Relaxed crystal structures

LaCo2P2 (I4/mmm), relaxed in PBE:
{"group": "I4/mmm", "cell": {"a": 3.776, "c": 11.236}, "sites": [["La", "2a", 0, 0, 0], ["Co", "4d", 0, 0.5, 0.25], ["P", "4e", 0, 0, 0.353]]}

La2NiPtO6 (R-3), relaxed in r2SCAN:
{"group": "R-3", "cell": {"a": 5.687, "c": 13.194}, "sites": [["La", "6c", 0, 0, 0.2504], ["Pt", "3a", 0, 0, 0], ["Ni", "3b", 0, 0, 0.5], ["O", "18f", 0.2476, -0.0846, 0.0832]]}

LaLuIr4P4 (P4mm), relaxed in r2SCAN:
{"group": "P4mm", "cell": {"a": 4.142, "c": 9.545}, "sites": [["La", "1a", 0, 0, 0.263], ["Lu", "1b", 0.5, 0.5, 0.7467], ["Ir", "2c", 0.5, 0, -0.0032], ["Ir", "1a", 0, 0, 0.6237], ["Ir", "1b", 0.5, 0.5, 0.3978], ["P", "2c", 0.5, 0, 0.5118], ["P", "1a", 0, 0, 0.8636], ["P", "1b", 0.5, 0.5, 0.1433]]}

LaRu3C (Pm-3m), relaxed in PBE:
{"group": "Pm-3m", "cell": {"a": 4.225}, "sites": [["La", "1a", 0, 0, 0], ["Ru", "3c", 0, 0.5, 0.5], ["C", "1b", 0.5, 0.5, 0.5]]}

LaCeIr4P4 (P4mm), relaxed in r2SCAN:
{"group": "P4mm", "cell": {"a": 4.177, "c": 9.602}, "sites": [["La", "1a", 0, 0, 0.26], ["Ce", "1b", 0.5, 0.5, 0.7456], ["Ir", "2c", 0.5, 0, -0.0016], ["Ir", "1a", 0, 0, 0.6186], ["Ir", "1b", 0.5, 0.5, 0.3948], ["P", "2c", 0.5, 0, 0.5059], ["P", "1a", 0, 0, 0.864], ["P", "1b", 0.5, 0.5, 0.1429]]}

LaYIr4P4 (P4mm), relaxed in r2SCAN:
{"group": "P4mm", "cell": {"a": 4.155, "c": 9.578}, "sites": [["La", "1a", 0, 0, 0.262], ["Y", "1b", 0.5, 0.5, 0.7457], ["Ir", "2c", 0.5, 0, -0.0016], ["Ir", "1a", 0, 0, 0.6208], ["Ir", "1b", 0.5, 0.5, 0.3959], ["P", "2c", 0.5, 0, 0.509], ["P", "1a", 0, 0, 0.863], ["P", "1b", 0.5, 0.5, 0.1421]]}

LaOsPtP2 (P4/nmm), relaxed in r2SCAN:
{"group": "P4/nmm", "origin": 2, "cell": {"a": 4.253, "c": 9.629}, "sites": [["La", "2c", 0.25, 0.25, 0.2554], ["Os", "2a", 0.75, 0.25, 0], ["Pt", "2c", 0.25, 0.25, 0.6159], ["P", "2b", 0.75, 0.25, 0.5], ["P", "2c", 0.25, 0.25, 0.8804]]}

LaLuIr4P4 (P4/mmm), relaxed in r2SCAN:
{"group": "P4/mmm", "cell": {"a": 3.948, "c": 10.63}, "sites": [["La", "1a", 0, 0, 0], ["Lu", "1d", 0.5, 0.5, 0.5], ["Ir", "4i", 0, 0.5, 0.2735], ["P", "2h", 0.5, 0.5, 0.1441], ["P", "2g", 0, 0, 0.3962]]}

LuIr2P2 (I4/mmm), relaxed in r2SCAN:
{"group": "I4/mmm", "cell": {"a": 3.958, "c": 9.71}, "sites": [["Lu", "2a", 0, 0, 0], ["Ir", "4d", 0, 0.5, 0.25], ["P", "4e", 0, 0, 0.3896]]}
